Relaxed structures: Pm-3n V3Sn(100) on Fd-3m C(110)

3 cells of V3Sn(100) on 8 of C(110), with [011] along [001]; the film is strained by +2.1% and −3.7% in the plane and +1.0% along its normal. The learned potential PET-MAD placed the film on the substrate, for up to three pairs of terminations. DFT then relaxed up to 6 Å on each side of the interface, with the rest of the substrate held and the rest of the film rigid, and the same atoms of each slab alone.

The interface (176 C, 16 H, 15 Sn and 45 V atoms), relaxed in r2SCAN+rVV10:
252
Lattice="0 7.1176 0 -10.0658 -3.5588 0 0 0 40.32" pbc="T T F"
H -7.551 -2.362 7.208
H -8.808 -0.309 7.209
H -6.292 -0.309 7.209
H -3.775 -0.309 7.209
H -1.259 -0.309 7.209
H -7.551 1.197 7.208
H -5.034 1.197 7.208
H -2.518 1.197 7.208
H -0.001 1.197 7.208
H -8.808 3.25 7.209
H -6.292 3.25 7.209
H -3.775 3.25 7.209
H -1.259 3.25 7.209
H -5.034 4.755 7.208
H -2.518 4.755 7.208
H -0.001 4.755 7.208
C -7.55 -1.761 8.12
C -5.033 -1.761 8.12
C -8.808 -0.909 8.12
C -6.291 -0.909 8.12
C -3.775 -0.909 8.12
C -7.55 1.797 8.12
C -5.033 1.797 8.12
C -2.517 1.797 8.12
C 0 1.797 8.12
C -8.808 2.65 8.12
C -6.291 2.65 8.12
C -3.775 2.65 8.12
C -1.258 2.65 8.12
C -2.517 5.356 8.12
C 0 5.356 8.12
C -1.258 6.209 8.12
C -8.808 0.003 9.348
C -6.292 0.003 9.348
C -3.775 0.003 9.348
C -1.259 0.003 9.348
C -7.55 0.886 9.348
C -5.033 0.886 9.348
C -2.517 0.886 9.348
C 0 0.886 9.348
C -8.808 3.561 9.348
C -6.292 3.561 9.348
C -3.775 3.561 9.348
C -1.259 3.561 9.348
C -7.55 4.444 9.348
C -5.033 4.444 9.348
C -2.517 4.444 9.348
C 0 4.444 9.348
C -7.549 -1.78 10.604
C -8.808 -0.89 10.604
C -6.292 -0.89 10.604
C -3.775 -0.89 10.604
C -7.549 1.778 10.604
C -5.033 1.778 10.604
C -2.516 1.778 10.604
C 0 1.778 10.604
C -8.808 2.669 10.604
C -6.292 2.669 10.604
C -3.775 2.669 10.604
C -1.259 2.669 10.604
C -5.033 5.337 10.604
C -2.516 5.337 10.604
C 0 5.337 10.604
C -1.259 6.228 10.604
C -7.549 -2.669 11.859
C -8.808 0 11.859
C -6.291 0 11.859
C -3.775 0 11.859
C -1.258 0 11.859
C -7.549 0.89 11.859
C -5.033 0.89 11.859
C -2.517 0.89 11.859
C 0 0.89 11.859
C -8.808 3.559 11.859
C -6.291 3.559 11.859
C -3.775 3.559 11.859
C -1.258 3.559 11.859
C -5.033 4.449 11.859
C -2.517 4.449 11.859
C 0 4.449 11.859
C -7.549 -1.779 13.117
C -5.033 -1.779 13.117
C -8.808 -0.89 13.117
C -6.291 -0.89 13.117
C -3.775 -0.89 13.117
C -7.549 1.779 13.117
C -5.033 1.779 13.117
C -2.517 1.779 13.117
C 0 1.779 13.117
C -8.808 2.669 13.117
C -6.291 2.669 13.117
C -3.775 2.669 13.117
C -1.258 2.669 13.117
C -2.517 5.338 13.117
C 0 5.338 13.117
C -1.258 6.228 13.117
C -7.549 -2.669 14.375
C -8.808 0 14.375
C -6.291 0 14.375
C -3.775 0 14.375
C -1.258 0 14.375
C -7.549 0.89 14.375
C -5.033 0.89 14.375
C -2.517 0.89 14.375
C 0 0.89 14.375
C -8.808 3.559 14.375
C -6.291 3.559 14.375
C -3.775 3.559 14.375
C -1.258 3.559 14.375
C -5.033 4.449 14.375
C -2.517 4.449 14.375
C 0 4.449 14.375
C -7.549 -1.779 15.633
C -5.033 -1.779 15.633
C -8.808 -0.89 15.633
C -6.291 -0.89 15.633
C -3.775 -0.89 15.633
C -7.549 1.779 15.633
C -5.033 1.779 15.633
C -2.517 1.779 15.633
C 0 1.779 15.633
C -8.808 2.669 15.633
C -6.291 2.669 15.633
C -3.775 2.669 15.633
C -1.258 2.669 15.633
C -2.517 5.338 15.633
C 0 5.338 15.633
C -1.258 6.228 15.633
C -7.549 -2.669 16.892
C -8.808 0 16.892
C -6.291 0 16.892
C -3.775 0 16.892
C -1.258 0 16.892
C -7.549 0.89 16.892
C -5.033 0.89 16.892
C -2.517 0.89 16.892
C 0 0.89 16.892
C -8.808 3.559 16.892
C -6.291 3.559 16.892
C -3.775 3.559 16.892
C -1.258 3.559 16.892
C -5.033 4.449 16.892
C -2.517 4.449 16.892
C 0 4.449 16.892
C -8.809 -0.889 18.142
C -6.288 -0.888 18.15
C -2.516 1.782 18.138
C 0 1.783 18.143
C -3.775 2.669 18.141
C -0.004 5.343 18.146
C -1.265 6.216 18.135
C -7.547 -1.77 18.154
C -5.029 -1.776 18.16
C -3.776 -0.89 18.157
C -7.551 1.785 18.153
C -5.035 1.785 18.156
C -8.806 2.671 18.153
C -6.295 2.677 18.154
C -1.258 2.67 18.159
C -2.521 5.33 18.161
C -10.065 -2.692 19.382
C -7.55 -2.657 19.423
C -8.826 0.009 19.4
C -6.294 0.002 19.413
C -3.775 0.015 19.425
C -1.251 -0.012 19.37
C -10.058 0.88 19.427
C -7.553 0.882 19.418
C -5.034 0.882 19.416
C -2.514 0.879 19.389
C -8.795 3.581 19.41
C -6.295 3.583 19.428
C -3.772 3.553 19.407
C -1.253 3.565 19.44
C -5.029 4.447 19.434
C -2.52 4.423 19.441
C -8.868 -0.942 20.594
C -3.765 -0.892 20.63
C -10.036 1.842 20.599
C -2.525 1.8 20.606
C -0.003 1.759 20.629
C -6.29 2.645 20.623
C -3.744 2.608 20.6
C -1.232 6.143 20.59
C -7.603 -1.75 20.693
C -5.021 -1.738 20.707
C -6.288 -0.872 20.671
C -7.55 1.823 20.653
C -5.053 1.764 20.691
C -1.269 2.643 20.706
C -8.783 2.701 20.669
C -2.514 5.353 20.703
V -1.413 0.575 21.746
V -7.749 0.032 21.951
V -4.874 3.469 21.974
V -8.832 -2.733 22.44
V -3.857 -1.267 22.622
V -5.532 0.648 22.558
V -7.204 2.53 22.61
V -0.282 2.669 22.682
V -2.257 4.261 22.665
Sn -9.786 1.774 22.975
Sn -3.156 1.691 23.224
Sn -6.458 -1.934 23.277
V -1.387 -0.051 24.111
V -8.099 -0.035 24.177
V -4.711 3.467 24.256
Sn -9.664 -1.934 25.306
Sn -6.319 1.6 25.321
Sn -2.952 5.191 25.334
V -0.377 4.298 25.443
V -8.925 2.53 25.467
V -2.154 2.552 25.547
V -5.53 -1.024 25.576
V -3.759 0.675 25.573
V -7.122 4.203 25.61
V -1.278 -0.114 26.627
V -8.003 -0.132 26.685
V -4.681 3.407 26.689
V -8.908 -2.847 27.924
Sn -6.341 -1.924 27.926
V -3.773 -1.005 27.923
V -5.553 0.711 27.924
Sn -9.696 1.634 27.926
Sn -2.985 1.634 27.926
V -7.129 2.554 27.923
V -0.418 2.554 27.923
V -2.198 4.27 27.924
V -8.019 -0.146 29.172
V -1.309 -0.146 29.172
V -4.664 3.413 29.172
Sn -9.7 -1.923 30.31
Sn -6.344 1.636 30.31
Sn -2.989 5.195 30.31
V -5.561 -0.999 30.473
V -3.771 0.717 30.473
V -8.917 2.56 30.473
V -2.206 2.56 30.473
V -7.126 4.275 30.473
V -0.416 4.275 30.473
V -8.022 -0.143 31.708
V -1.311 -0.143 31.708
V -4.666 3.416 31.708
V -8.922 -2.836 32.659
V -3.754 -1.014 32.667
V -5.566 0.723 32.659
V -7.109 2.545 32.667
V -0.399 2.545 32.667
V -2.211 4.282 32.659
Sn -6.34 -1.92 33.128
Sn -9.696 1.638 33.128
Sn -2.985 1.638 33.128

The strained slab of Pm-3n V3Sn(100) alone (15 Sn and 45 V atoms), relaxed in r2SCAN+rVV10:
60
Lattice="0 7.1176 0 -10.0658 -3.5588 0 0 0 25.6" pbc="T T F"
V -7.241 0.703 7.14
V -5.426 2.749 7.14
V -1.301 -0.053 7.186
Sn -6.333 -1.832 7.955
Sn -9.685 1.617 7.99
Sn -2.981 1.836 7.989
V -9.029 -2.683 8.313
V -3.636 -0.982 8.313
V -0.389 2.502 8.383
V -2.212 4.51 8.382
V -5.421 0.753 8.502
V -7.245 2.7 8.503
V -8.014 -0.078 9.366
V -1.3 -0.053 9.389
V -4.653 3.53 9.365
V -5.589 -0.932 10.677
V -3.748 0.829 10.67
V -8.919 2.623 10.671
V -2.17 2.637 10.666
V -7.078 4.384 10.677
V -0.431 4.373 10.666
Sn -9.669 -1.837 10.803
Sn -6.333 1.726 10.809
Sn -2.998 5.289 10.803
V -7.992 -0.054 11.986
V -1.302 -0.052 12.006
V -4.677 3.509 11.986
V -8.902 -2.754 13.204
Sn -6.334 -1.831 13.207
V -3.767 -0.912 13.204
V -5.546 0.805 13.204
Sn -9.689 1.728 13.207
Sn -2.979 1.728 13.207
V -7.122 2.647 13.204
V -0.411 2.647 13.204
V -2.191 4.363 13.204
V -8.013 -0.053 14.452
V -1.302 -0.053 14.452
V -4.657 3.506 14.452
Sn -9.693 -1.83 15.59
Sn -6.338 1.729 15.59
Sn -2.982 5.288 15.59
V -5.555 -0.906 15.753
V -3.764 0.81 15.753
V -8.91 2.653 15.753
V -2.2 2.653 15.753
V -7.12 4.369 15.753
V -0.409 4.369 15.753
V -8.015 -0.05 16.988
V -1.304 -0.05 16.988
V -4.66 3.509 16.988
V -8.915 -2.742 17.94
V -3.747 -0.921 17.947
V -5.56 0.816 17.94
V -7.103 2.638 17.947
V -0.392 2.638 17.947
V -2.204 4.375 17.94
Sn -6.334 -1.827 18.409
Sn -9.689 1.732 18.409
Sn -2.978 1.732 18.409

The strained slab of Pm-3n V3Sn(100) alone (15 Sn and 45 V atoms), relaxed in r2SCAN+rVV10:
60
Lattice="0 7.1176 0 -10.0658 -3.5588 0 0 0 25.6" pbc="T T F"
Sn -7.324 -0.107 7.12
Sn -0.602 -0.112 7.124
Sn -3.965 3.45 7.127
V -4.884 -1.168 7.714
V -9.762 0.95 7.709
V -3.035 0.963 7.715
V -8.226 2.394 7.713
V -1.522 2.388 7.709
V -6.401 4.52 7.711
V -8.981 -1.906 8.607
V -5.633 1.654 8.607
V -2.269 5.209 8.612
V -6.534 -1.033 9.816
V -8.062 0.809 9.829
V -1.345 0.8 9.832
V -9.889 2.52 9.82
V -3.181 2.528 9.821
V -4.703 4.365 9.836
Sn -3.939 -0.116 9.986
Sn -7.294 3.444 9.988
Sn -0.584 3.438 9.987
V -8.976 -1.9 11.14
V -5.619 1.661 11.137
V -2.264 5.218 11.134
V -4.726 -1.04 12.389
Sn -7.295 -0.123 12.387
Sn -0.584 -0.123 12.387
V -9.859 0.798 12.39
V -3.149 0.798 12.39
V -8.082 2.518 12.389
V -1.371 2.518 12.389
Sn -3.939 3.436 12.387
V -6.504 4.357 12.39
V -8.974 -1.901 13.607
V -5.619 1.658 13.607
V -2.263 5.217 13.607
Sn -3.939 -0.121 14.817
Sn -7.294 3.438 14.817
Sn -0.583 3.438 14.817
V -6.507 -1.039 14.864
V -8.08 0.796 14.865
V -1.37 0.796 14.865
V -9.863 2.52 14.864
V -3.152 2.52 14.864
V -4.725 4.355 14.865
V -8.973 -1.901 16.188
V -5.618 1.658 16.188
V -2.263 5.216 16.188
V -4.648 -0.922 17.296
V -9.943 0.683 17.3
V -3.232 0.683 17.3
V -8.003 2.637 17.296
V -1.293 2.637 17.296
V -6.587 4.242 17.3
Sn -7.295 -0.12 17.454
Sn -0.584 -0.12 17.454
Sn -3.939 3.439 17.454
V -8.98 -1.891 18.404
V -5.625 1.667 18.404
V -2.27 5.226 18.404
